Relaxed structures from a DFT study of Fe on Ti's site in TiO2 (I41/amd)

They can include metastable forms and reference structures, such as a clean host or a free molecule. Learned potentials proposed many of the starting structures, and made any amorphous part.

A periodic cell (FeO108Ti53, net moment 4 μB), relaxed in HSE06:
162
Lattice="-3.7593 7.5187 9.5863 -7.5187 3.7593 -9.5863 -13.1577 -1.8797 4.7931" pbc="T T T"
Ti -9.395 3.747 -7.2
O -11.275 3.742 -6.774
O -7.52 3.76 -6.775
O -9.397 3.749 -5.219
O -13.15 3.75 -5.211
Ti -11.273 3.734 -4.791
Ti -15.031 3.753 -4.793
Ti -7.52 3.755 -4.797
O -18.809 1.872 -4.391
O -15.028 1.872 -4.374
O -11.27 1.87 -4.374
O -7.518 1.876 -4.374
O -3.755 1.883 -4.377
O -11.273 5.632 -4.376
O -7.524 5.633 -4.377
O -11.277 3.749 -2.821
O -18.797 3.751 -2.823
O -15.047 3.754 -2.818
O -7.516 3.756 -2.82
O -11.279 7.485 -2.792
Ti -18.8 1.865 -2.408
Ti -15.038 1.872 -2.396
Ti -11.28 1.876 -2.39
Ti -7.519 1.876 -2.396
Ti -3.763 1.882 -2.397
Ti -15.043 5.632 -2.399
Ti -11.277 5.636 -2.37
Ti -7.513 5.633 -2.396
O -16.92 1.867 -1.983
O -13.159 1.886 -1.974
O -9.399 1.878 -1.973
O -5.643 1.887 -1.972
O -16.924 5.632 -1.978
O -13.166 5.625 -1.976
O -9.39 5.625 -1.972
O -11.279 9.397 -0.575
O -18.799 1.874 -0.428
O -15.04 1.883 -0.421
O -11.281 1.884 -0.417
O -7.52 1.881 -0.416
O -3.764 1.874 -0.416
O -18.801 5.635 -0.422
O -15.044 5.646 -0.42
O -11.279 5.629 -0.417
O -7.513 5.643 -0.416
Ti -13.206 9.404 -0.052
Ti -16.923 1.883 -0.005
Ti -13.163 1.904 0.003
Ti -9.4 1.887 0.003
Ti -5.644 1.884 0.006
Ti -1.891 1.881 0.003
Ti -20.681 5.631 0.001
Ti -16.926 5.64 -0.001
Ti -9.391 5.644 -0.001
Ti -13.169 5.652 -0.004
O -13.162 0.005 0.421
O -9.407 0.006 0.421
O -5.644 0.002 0.422
O -1.864 -0.004 0.404
O -16.919 3.76 0.417
O -13.164 3.765 0.416
O -9.396 3.763 0.422
O -5.634 3.761 0.429
O -16.924 7.52 0.419
O -13.146 7.527 0.401
O -9.412 7.525 0.404
O -16.924 1.882 1.972
O -13.156 1.891 1.975
O -9.393 1.886 1.979
O -5.627 1.882 1.984
O -1.898 1.875 1.976
O -20.659 5.629 1.972
O -16.915 5.638 1.974
O -13.163 5.648 1.967
O -9.385 5.647 1.973
O -5.641 5.639 1.983
O -16.924 9.399 1.977
O -13.142 9.398 1.953
O -9.415 9.398 1.954
Ti -13.158 0.001 2.426
Ti -9.392 0.004 2.399
Ti -5.632 -0.001 2.397
Ti -16.914 3.759 2.396
Ti -13.155 3.763 2.399
Ti -9.392 3.765 2.398
Ti -5.627 3.762 2.409
Ti -20.673 7.517 2.371
Ti -16.914 7.52 2.392
Ti -13.153 7.529 2.386
Ti -9.398 7.53 2.388
O -15.046 0.017 2.822
O -11.271 0.016 2.821
O -7.514 0.01 2.819
O -18.793 3.755 2.821
O -15.037 3.762 2.818
O -11.276 3.773 2.815
O -7.512 3.759 2.823
O -3.76 3.774 2.839
O -22.513 7.519 2.793
O -18.784 7.516 2.825
O -15.032 7.527 2.814
O -11.276 7.518 2.812
O -7.515 7.536 2.817
O -13.159 0.011 4.379
O -9.393 -0.01 4.378
O -16.914 3.758 4.375
O -13.156 3.755 4.372
O -9.398 3.753 4.374
O -5.632 3.77 4.391
O -20.668 7.513 4.38
O -16.906 7.51 4.376
O -13.153 7.514 4.367
O -9.4 7.524 4.366
Ti -22.51 7.518 4.741
Ti -11.27 -0.003 4.792
Ti -3.76 3.711 4.842
Ti -18.793 3.76 4.797
Ti -15.037 3.756 4.796
Ti -11.277 3.757 4.794
Ti -7.518 3.752 4.795
Ti -18.772 7.513 4.793
Ti -15.026 7.506 4.794
Ti -11.276 7.517 4.791
Ti -7.522 7.528 4.791
O -15.043 1.88 5.22
O -11.273 1.878 5.213
O -7.509 1.873 5.209
O -18.786 5.637 5.22
O -15.033 5.634 5.22
O -11.274 5.637 5.215
O -7.531 5.639 5.207
O -3.759 5.639 5.359
O -15.038 3.756 6.775
O -11.293 3.755 6.771
O -7.54 3.751 6.765
O -18.78 7.515 6.776
O -15.046 7.513 6.774
O -11.283 7.518 6.769
O -7.541 7.527 6.764
Ti -15.048 1.877 7.198
Ti -11.284 1.872 7.188
Ti -18.787 5.635 7.2
Ti -15.047 5.633 7.202
Ti -11.282 5.635 7.189
Ti -7.521 5.638 7.162
Fe -3.759 5.638 7.183
O -13.166 1.865 7.613
O -16.918 5.623 7.634
O -13.167 5.643 7.619
O -9.414 5.636 7.614
O -5.683 5.64 7.584
O -15.044 1.891 9.182
O -18.794 5.623 9.182
O -15.047 5.627 9.186
O -11.286 5.645 9.172
O -7.527 5.642 9.169
Ti -13.17 5.649 9.591
Ti -9.424 5.643 9.585
Ti -16.923 5.687 9.635
O -13.149 3.759 10.004
O -13.14 5.647 11.563
O -16.919 5.672 11.59

A periodic cell (FeO108Ti53, charge -1, net moment 5 μB), relaxed in HSE06:
162
Lattice="-3.7593 7.5187 9.5863 -7.5187 3.7593 -9.5863 -13.1577 -1.8797 4.7931" pbc="T T T"
Ti -9.401 3.751 -7.191
O -11.28 3.766 -6.774
O -7.518 3.763 -6.769
O -13.16 3.752 -5.214
O -9.397 3.752 -5.213
Ti -15.04 3.761 -4.792
Ti -11.28 3.77 -4.79
Ti -7.521 3.761 -4.795
O -18.784 1.883 -4.366
O -15.031 1.881 -4.371
O -11.275 1.874 -4.377
O -7.516 1.878 -4.374
O -3.758 1.882 -4.373
O -11.279 5.625 -4.389
O -7.52 5.637 -4.373
O -18.801 3.762 -2.814
O -15.045 3.76 -2.816
O -11.28 3.752 -2.823
O -7.518 3.758 -2.817
O -11.28 7.482 -2.842
Ti -18.795 1.874 -2.397
Ti -15.034 1.879 -2.396
Ti -11.279 1.889 -2.404
Ti -7.519 1.877 -2.398
Ti -3.758 1.877 -2.396
Ti -15.037 5.64 -2.394
Ti -7.519 5.639 -2.396
Ti -11.279 5.665 -2.408
O -16.918 1.884 -1.974
O -13.159 1.88 -1.982
O -9.398 1.879 -1.979
O -5.641 1.882 -1.976
O -16.92 5.638 -1.973
O -13.163 5.632 -1.975
O -9.395 5.632 -1.975
O -18.797 1.88 -0.416
O -15.039 1.888 -0.42
O -11.277 1.89 -0.423
O -7.521 1.88 -0.421
O -3.762 1.877 -0.419
O -18.8 5.637 -0.418
O -15.041 5.642 -0.417
O -7.518 5.639 -0.419
O -11.278 5.651 -0.42
O -11.279 9.398 -0.355
Ti -16.918 1.882 0.001
Ti -13.158 1.873 0.003
Ti -9.403 1.881 -0.002
Ti -5.642 1.88 0.001
Ti -1.878 1.879 0
Ti -20.68 5.644 0.002
Ti -16.919 5.643 0.003
Ti -13.157 5.639 0.002
Ti -9.404 5.642 -0.001
Ti -5.642 5.641 0.003
Ti -13.14 9.397 -0.003
Ti -9.421 9.399 -0.005
O -13.157 0.016 0.403
O -9.402 0.003 0.419
O -5.648 0 0.421
O -1.892 0.002 0.425
O -16.919 3.761 0.422
O -13.157 3.768 0.418
O -9.398 3.761 0.419
O -5.64 3.758 0.418
O -16.928 7.517 0.424
O -13.17 7.517 0.427
O -9.385 7.516 0.426
O -16.92 1.881 1.978
O -13.159 1.889 1.969
O -9.398 1.882 1.974
O -5.645 1.88 1.976
O -1.875 1.881 1.977
O -20.67 5.635 1.976
O -16.918 5.638 1.98
O -13.156 5.639 1.98
O -9.405 5.637 1.978
O -5.644 5.637 1.977
O -16.919 9.399 1.983
O -13.16 9.399 1.992
O -9.397 9.399 1.992
Ti -13.158 -0.026 2.384
Ti -9.4 -0.001 2.395
Ti -5.639 -0.004 2.398
Ti -16.916 3.758 2.399
Ti -13.157 3.751 2.392
Ti -9.396 3.761 2.396
Ti -5.634 3.756 2.398
Ti -20.703 7.519 2.409
Ti -16.928 7.519 2.405
Ti -13.163 7.517 2.398
Ti -9.395 7.522 2.398
O -15.042 0.009 2.818
O -11.276 0.011 2.818
O -7.52 0.006 2.817
O -18.796 3.758 2.818
O -15.038 3.761 2.817
O -11.278 3.759 2.818
O -7.522 3.763 2.816
O -3.761 3.757 2.802
O -22.52 7.52 2.843
O -18.79 7.519 2.824
O -15.037 7.517 2.818
O -11.277 7.519 2.819
O -7.521 7.513 2.818
O -13.158 -0.012 4.373
O -9.398 -0.002 4.374
O -5.643 3.746 4.368
O -16.917 3.756 4.375
O -13.157 3.756 4.375
O -9.399 3.758 4.374
O -20.663 7.518 4.39
O -16.912 7.515 4.378
O -13.155 7.514 4.377
O -9.397 7.516 4.377
Ti -11.283 0 4.793
Ti -15.037 3.762 4.797
Ti -11.281 3.761 4.794
Ti -7.52 3.763 4.795
Ti -3.761 3.781 4.799
Ti -18.809 7.519 4.791
Ti -15.042 7.522 4.794
Ti -11.281 7.517 4.791
Ti -7.519 7.516 4.794
O -3.76 5.639 5.149
O -15.035 1.877 5.21
O -11.278 1.879 5.213
O -7.517 1.879 5.214
O -18.79 5.637 5.214
O -15.033 5.636 5.211
O -11.275 5.638 5.213
O -7.508 5.638 5.214
O -15.039 3.758 6.769
O -11.279 3.759 6.769
O -7.53 3.756 6.769
O -18.804 7.52 6.775
O -15.037 7.517 6.77
O -11.281 7.518 6.771
O -7.529 7.522 6.77
Ti -15.041 1.875 7.189
Ti -11.28 1.876 7.191
Ti -18.789 5.641 7.192
Ti -15.036 5.643 7.19
Ti -11.27 5.637 7.196
Ti -7.494 5.638 7.204
Fe -3.761 5.639 7.19
O -13.157 1.885 7.609
O -16.919 5.641 7.596
O -13.159 5.636 7.608
O -9.408 5.639 7.618
O -5.678 5.639 7.636
O -15.036 1.865 9.161
O -11.287 5.637 9.17
O -7.536 5.637 9.184
O -18.8 5.651 9.163
O -15.037 5.651 9.161
Ti -16.917 5.62 9.59
Ti -13.159 5.637 9.585
Ti -9.393 5.638 9.585
O -13.171 3.758 10.007
O -16.918 5.677 11.538
O -13.152 5.644 11.562

A periodic cell (FeO108Ti53, charge -2, net moment 4 μB), relaxed in HSE06:
162
Lattice="-3.7593 7.5187 9.5863 -7.5187 3.7593 -9.5863 -13.1577 -1.8797 4.7931" pbc="T T T"
Ti -9.402 3.742 -7.194
O -11.282 3.769 -6.782
O -7.515 3.761 -6.773
O -13.164 3.741 -5.218
O -9.393 3.74 -5.218
Ti -15.041 3.763 -4.792
Ti -11.279 3.773 -4.8
Ti -7.52 3.762 -4.798
O -18.776 1.885 -4.364
O -15.02 1.885 -4.367
O -11.269 1.862 -4.382
O -7.511 1.876 -4.376
O -3.755 1.885 -4.375
O -11.279 5.598 -4.419
O -7.523 5.634 -4.374
O -11.277 7.432 -2.877
O -11.277 3.739 -2.834
O -18.806 3.764 -2.815
O -15.053 3.763 -2.816
O -7.515 3.755 -2.82
Ti -18.792 1.869 -2.4
Ti -15.032 1.884 -2.397
Ti -11.276 1.892 -2.412
Ti -7.518 1.877 -2.401
Ti -3.757 1.876 -2.396
Ti -15.038 5.644 -2.392
Ti -7.52 5.639 -2.396
Ti -11.279 5.668 -2.427
O -16.918 1.89 -1.975
O -13.159 1.885 -1.991
O -9.395 1.876 -1.983
O -5.643 1.883 -1.975
O -16.925 5.636 -1.97
O -13.169 5.625 -1.977
O -9.389 5.622 -1.976
O -18.796 1.882 -0.416
O -15.041 1.906 -0.423
O -11.273 1.908 -0.43
O -7.523 1.884 -0.423
O -3.765 1.875 -0.417
O -18.804 5.635 -0.416
O -7.514 5.642 -0.417
O -15.046 5.65 -0.417
O -11.277 5.662 -0.424
O -11.279 9.398 -0.285
Ti -16.917 1.883 0
Ti -13.155 1.876 -0.005
Ti -9.405 1.883 -0.003
Ti -5.643 1.879 0.001
Ti -20.683 5.648 0.006
Ti -16.921 5.645 0.004
Ti -13.153 5.642 -0.002
Ti -9.408 5.645 -0.004
Ti -5.642 5.64 0.006
Ti -13.13 9.396 -0.01
Ti -9.434 9.398 -0.012
O -13.157 0.047 0.373
O -9.41 0.008 0.418
O -5.666 0.003 0.425
O -1.901 0.003 0.424
O -16.923 3.763 0.424
O -13.157 3.785 0.414
O -9.395 3.766 0.417
O -5.642 3.757 0.417
O -16.946 7.512 0.431
O -13.179 7.519 0.429
O -9.374 7.515 0.429
O -16.921 1.883 1.977
O -13.157 1.907 1.959
O -9.396 1.887 1.971
O -5.651 1.88 1.976
O -1.865 1.879 1.974
O -20.66 5.629 1.977
O -16.914 5.635 1.985
O -13.149 5.644 1.981
O -9.408 5.638 1.978
O -5.641 5.634 1.981
O -16.923 9.399 1.992
O -13.169 9.4 2.006
O -9.381 9.399 2.007
Ti -13.159 -0.023 2.364
Ti -9.404 0 2.393
Ti -5.644 -0.006 2.398
Ti -16.915 3.758 2.402
Ti -13.156 3.755 2.387
Ti -9.393 3.766 2.396
Ti -5.629 3.754 2.401
Ti -20.706 7.519 2.428
Ti -16.93 7.516 2.414
Ti -13.163 7.52 2.398
Ti -9.388 7.527 2.398
O -15.047 0.018 2.816
O -11.272 0.024 2.818
O -7.523 0.014 2.818
O -3.761 3.742 2.787
O -18.793 3.755 2.821
O -15.037 3.764 2.817
O -11.276 3.762 2.819
O -7.524 3.768 2.817
O -18.777 7.517 2.836
O -15.033 7.514 2.818
O -11.272 7.523 2.819
O -7.519 7.503 2.821
O -22.471 7.517 2.878
O -13.158 -0.016 4.369
O -9.398 -0.004 4.375
O -5.645 3.739 4.366
O -16.914 3.751 4.377
O -13.155 3.754 4.375
O -9.398 3.758 4.376
O -20.636 7.519 4.42
O -16.9 7.509 4.384
O -13.149 7.508 4.377
O -9.394 7.513 4.38
Ti -15.031 -0.004 4.791
Ti -11.287 -0.001 4.79
Ti -15.034 3.76 4.799
Ti -11.281 3.761 4.794
Ti -7.519 3.767 4.798
Ti -3.76 3.795 4.806
Ti -18.811 7.519 4.801
Ti -15.04 7.521 4.794
Ti -11.28 7.515 4.788
Ti -7.516 7.512 4.797
O -3.759 5.639 5.079
O -15.033 1.875 5.208
O -11.277 1.879 5.212
O -7.515 1.879 5.213
O -18.778 5.633 5.219
O -15.027 5.63 5.211
O -11.273 5.636 5.213
O -7.503 5.639 5.218
O -15.043 3.753 6.769
O -11.282 3.757 6.769
O -7.543 3.752 6.77
O -18.807 7.522 6.784
O -15.033 7.513 6.77
O -11.284 7.517 6.77
O -7.538 7.528 6.772
Ti -15.047 1.869 7.189
Ti -11.285 1.874 7.192
Ti -18.78 5.642 7.195
Ti -15.039 5.643 7.19
Ti -11.274 5.636 7.201
Ti -7.496 5.64 7.223
Fe -3.764 5.643 7.19
O -13.157 1.889 7.61
O -16.92 5.649 7.582
O -13.164 5.629 7.607
O -9.426 5.638 7.629
O -5.73 5.638 7.671
O -15.035 1.855 9.158
O -11.304 5.638 9.174
O -7.566 5.637 9.215
O -18.801 5.66 9.164
O -15.038 5.66 9.158
Ti -16.915 5.611 9.598
Ti -13.162 5.633 9.59
Ti -9.395 5.636 9.593
O -13.181 3.757 10.012
O -16.916 5.73 11.503
O -13.145 5.649 11.564

A periodic cell (FeO108Ti53, net moment 4 μB), relaxed in DD-r2SCAN (16.6% exact exchange):
162
Lattice="-3.7584 7.5168 9.5413 -7.5168 3.7584 -9.5413 -13.1544 -1.8792 4.7706" pbc="T T T"
Ti -9.394 3.748 -7.166
O -11.273 3.741 -6.748
O -7.519 3.763 -6.749
O -9.396 3.749 -5.187
O -13.148 3.751 -5.179
Ti -11.271 3.736 -4.767
Ti -15.029 3.753 -4.77
Ti -7.519 3.756 -4.774
O -18.806 1.873 -4.377
O -15.026 1.872 -4.36
O -11.269 1.871 -4.359
O -7.518 1.877 -4.36
O -3.755 1.883 -4.362
O -11.272 5.632 -4.361
O -7.522 5.633 -4.362
O -11.275 3.75 -2.801
O -18.792 3.752 -2.802
O -15.045 3.754 -2.797
O -7.515 3.756 -2.799
O -11.277 7.487 -2.77
Ti -18.797 1.867 -2.397
Ti -15.035 1.872 -2.385
Ti -11.279 1.876 -2.378
Ti -7.519 1.877 -2.384
Ti -3.763 1.882 -2.385
Ti -15.04 5.632 -2.387
Ti -11.276 5.636 -2.359
Ti -7.513 5.633 -2.385
O -16.917 1.866 -1.981
O -13.157 1.887 -1.971
O -9.398 1.878 -1.97
O -5.642 1.887 -1.969
O -16.921 5.633 -1.976
O -13.164 5.624 -1.973
O -9.39 5.625 -1.97
O -11.277 9.396 -0.561
O -18.795 1.874 -0.419
O -15.038 1.882 -0.412
O -11.28 1.884 -0.407
O -7.519 1.881 -0.407
O -3.764 1.874 -0.408
O -18.797 5.635 -0.412
O -15.041 5.645 -0.411
O -11.277 5.628 -0.407
O -7.513 5.642 -0.407
Ti -13.199 9.402 -0.051
Ti -16.92 1.883 -0.005
Ti -13.161 1.902 0.004
Ti -9.399 1.887 0.003
Ti -5.643 1.885 0.006
Ti -1.89 1.882 0.003
Ti -20.677 5.631 0.002
Ti -16.922 5.639 -0.001
Ti -13.166 5.65 -0.003
Ti -9.39 5.643 0
Ti -5.636 5.639 0.004
O -13.16 0.005 0.414
O -9.405 0.006 0.412
O -5.642 0.003 0.413
O -1.864 -0.003 0.396
O -16.916 3.76 0.408
O -13.162 3.764 0.408
O -9.395 3.762 0.413
O -5.633 3.761 0.42
O -16.919 7.52 0.409
O -13.143 7.526 0.392
O -9.411 7.523 0.396
O -13.137 9.397 1.949
O -16.921 1.883 1.97
O -13.154 1.891 1.973
O -9.393 1.886 1.977
O -5.626 1.882 1.982
O -1.9 1.876 1.974
O -20.657 5.63 1.97
O -16.912 5.638 1.972
O -13.162 5.647 1.966
O -9.383 5.646 1.971
O -5.643 5.639 1.98
O -16.921 9.397 1.973
O -9.418 9.396 1.951
Ti -13.156 0.001 2.414
Ti -9.391 0.005 2.388
Ti -5.632 0 2.386
Ti -16.911 3.759 2.385
Ti -13.153 3.763 2.388
Ti -9.391 3.765 2.387
Ti -5.627 3.762 2.398
Ti -20.67 7.516 2.361
Ti -16.91 7.519 2.38
Ti -13.151 7.528 2.374
Ti -9.397 7.528 2.377
O -15.043 0.018 2.802
O -11.269 0.016 2.801
O -7.513 0.011 2.799
O -18.79 3.755 2.801
O -15.034 3.762 2.799
O -11.274 3.773 2.795
O -7.512 3.758 2.803
O -3.76 3.778 2.821
O -22.515 7.518 2.771
O -18.782 7.515 2.804
O -15.03 7.527 2.794
O -11.275 7.515 2.792
O -7.515 7.536 2.797
O -13.157 0.012 4.366
O -9.392 -0.009 4.364
O -16.911 3.759 4.361
O -13.154 3.755 4.359
O -9.397 3.753 4.36
O -5.632 3.771 4.378
O -20.665 7.512 4.364
O -16.904 7.51 4.362
O -13.152 7.514 4.354
O -9.399 7.523 4.353
Ti -22.509 7.517 4.719
Ti -11.269 -0.002 4.77
Ti -3.76 3.715 4.82
Ti -15.034 3.756 4.774
Ti -11.275 3.757 4.771
Ti -7.517 3.752 4.773
Ti -18.77 7.512 4.769
Ti -15.024 7.506 4.772
Ti -11.274 7.516 4.769
Ti -7.522 7.526 4.769
O -15.041 1.881 5.189
O -11.271 1.879 5.182
O -7.509 1.874 5.178
O -18.783 5.636 5.189
O -15.031 5.634 5.189
O -11.272 5.636 5.184
O -7.531 5.639 5.176
O -3.759 5.638 5.326
O -15.033 3.757 6.75
O -11.291 3.756 6.747
O -7.537 3.751 6.741
O -15.045 7.512 6.749
O -11.28 7.517 6.744
O -7.539 7.525 6.74
O -18.775 7.513 6.75
Ti -7.519 5.638 7.129
Ti -15.045 1.878 7.165
Ti -11.282 1.873 7.154
Ti -18.784 5.635 7.167
Ti -15.045 5.633 7.168
Ti -11.28 5.635 7.155
Fe -3.759 5.638 7.152
O -5.676 5.64 7.54
O -13.164 1.865 7.57
O -16.915 5.62 7.593
O -13.165 5.644 7.577
O -9.411 5.636 7.571
O -15.041 1.892 9.146
O -18.791 5.622 9.146
O -15.044 5.626 9.15
O -11.283 5.644 9.135
O -7.524 5.642 9.131
Ti -13.167 5.648 9.546
Ti -9.42 5.643 9.539
Ti -16.92 5.682 9.59
O -13.146 3.759 9.949
O -13.139 5.646 11.515
O -16.916 5.669 11.544

A periodic cell (FeO108Ti53, charge -1, net moment 5 μB), relaxed in DD-r2SCAN (16.6% exact exchange):
162
Lattice="-3.7584 7.5168 9.5413 -7.5168 3.7584 -9.5413 -13.1544 -1.8792 4.7706" pbc="T T T"
Ti -9.399 3.75 -7.157
O -11.277 3.765 -6.748
O -7.516 3.762 -6.745
O -13.156 3.751 -5.182
O -9.395 3.751 -5.181
Ti -15.035 3.759 -4.77
Ti -11.276 3.769 -4.767
Ti -7.519 3.76 -4.773
O -18.78 1.882 -4.354
O -15.027 1.881 -4.358
O -11.273 1.874 -4.363
O -7.514 1.878 -4.36
O -3.757 1.881 -4.36
O -11.275 5.625 -4.374
O -7.517 5.636 -4.36
O -18.796 3.761 -2.794
O -15.04 3.759 -2.796
O -11.277 3.752 -2.803
O -7.516 3.757 -2.797
O -11.277 7.483 -2.819
Ti -18.79 1.873 -2.386
Ti -15.03 1.878 -2.385
Ti -11.276 1.889 -2.392
Ti -7.517 1.877 -2.387
Ti -3.757 1.877 -2.385
Ti -15.033 5.638 -2.383
Ti -7.517 5.637 -2.385
Ti -11.276 5.664 -2.396
O -16.913 1.884 -1.972
O -13.156 1.88 -1.979
O -9.396 1.879 -1.976
O -5.64 1.882 -1.974
O -16.916 5.637 -1.971
O -13.16 5.63 -1.972
O -9.393 5.63 -1.972
O -18.792 1.879 -0.408
O -15.035 1.887 -0.411
O -11.274 1.888 -0.414
O -7.519 1.88 -0.412
O -3.761 1.877 -0.41
O -18.795 5.636 -0.409
O -15.037 5.64 -0.409
O -11.275 5.649 -0.41
O -7.515 5.637 -0.41
O -11.276 9.395 -0.351
Ti -16.914 1.881 0
Ti -13.154 1.872 0.004
Ti -9.4 1.88 -0.002
Ti -5.64 1.879 0.001
Ti -1.877 1.878 0.001
Ti -20.675 5.642 0.002
Ti -16.915 5.641 0.003
Ti -13.153 5.637 0.002
Ti -9.401 5.641 -0.001
Ti -5.64 5.639 0.003
Ti -13.136 9.395 -0.005
Ti -9.419 9.396 -0.007
O -13.153 0.014 0.396
O -9.399 0.003 0.41
O -5.646 0 0.412
O -1.892 0.002 0.416
O -16.914 3.76 0.413
O -13.153 3.766 0.409
O -9.395 3.76 0.41
O -5.638 3.757 0.409
O -16.923 7.515 0.415
O -13.167 7.515 0.417
O -9.383 7.514 0.417
O -16.916 1.88 1.975
O -13.156 1.887 1.967
O -9.396 1.881 1.972
O -5.643 1.879 1.973
O -1.874 1.88 1.974
O -20.664 5.634 1.974
O -16.913 5.636 1.978
O -13.152 5.638 1.977
O -9.402 5.636 1.976
O -5.642 5.636 1.975
O -16.914 9.397 1.98
O -13.157 9.397 1.988
O -9.394 9.396 1.988
Ti -13.155 -0.027 2.373
Ti -9.397 -0.001 2.384
Ti -5.637 -0.004 2.386
Ti -13.154 3.749 2.381
Ti -16.911 3.758 2.388
Ti -9.394 3.76 2.385
Ti -5.633 3.756 2.387
Ti -20.699 7.517 2.397
Ti -16.924 7.517 2.393
Ti -13.16 7.515 2.386
Ti -9.392 7.52 2.386
O -15.038 0.009 2.798
O -11.273 0.011 2.798
O -7.518 0.006 2.797
O -18.791 3.757 2.798
O -15.034 3.76 2.797
O -11.275 3.758 2.798
O -7.52 3.762 2.796
O -3.76 3.756 2.784
O -22.517 7.518 2.82
O -18.786 7.518 2.804
O -15.033 7.516 2.798
O -11.274 7.517 2.798
O -7.518 7.511 2.797
O -13.155 -0.012 4.36
O -9.396 -0.002 4.36
O -5.641 3.745 4.355
O -16.912 3.755 4.362
O -13.154 3.755 4.361
O -9.396 3.757 4.361
O -20.66 7.516 4.375
O -16.908 7.514 4.364
O -13.152 7.512 4.363
O -9.395 7.514 4.363
Ti -11.279 0 4.77
Ti -15.033 3.761 4.774
Ti -11.278 3.76 4.771
Ti -7.517 3.762 4.772
Ti -3.759 3.781 4.778
Ti -18.804 7.517 4.768
Ti -15.038 7.52 4.771
Ti -11.278 7.515 4.768
Ti -7.517 7.514 4.771
O -3.759 5.637 5.123
O -15.032 1.877 5.179
O -11.274 1.878 5.182
O -7.516 1.878 5.182
O -18.786 5.636 5.183
O -15.03 5.635 5.18
O -11.272 5.636 5.181
O -7.506 5.637 5.182
O -15.035 3.757 6.744
O -11.276 3.758 6.745
O -7.528 3.755 6.744
O -18.799 7.518 6.75
O -15.033 7.516 6.745
O -11.278 7.517 6.746
O -7.527 7.521 6.745
Ti -15.038 1.875 7.156
Ti -11.277 1.876 7.157
Ti -18.784 5.64 7.159
Ti -15.033 5.642 7.157
Ti -11.267 5.636 7.162
Ti -7.491 5.637 7.169
Fe -3.76 5.638 7.157
O -13.154 1.885 7.567
O -16.914 5.639 7.555
O -13.155 5.635 7.566
O -9.405 5.638 7.575
O -5.673 5.638 7.591
O -15.032 1.865 9.126
O -18.795 5.649 9.127
O -15.033 5.649 9.125
O -11.283 5.636 9.133
O -7.531 5.636 9.146
Ti -16.912 5.618 9.547
Ti -13.155 5.636 9.54
Ti -9.389 5.637 9.539
O -13.167 3.758 9.953
O -13.148 5.642 11.515
O -16.914 5.673 11.493
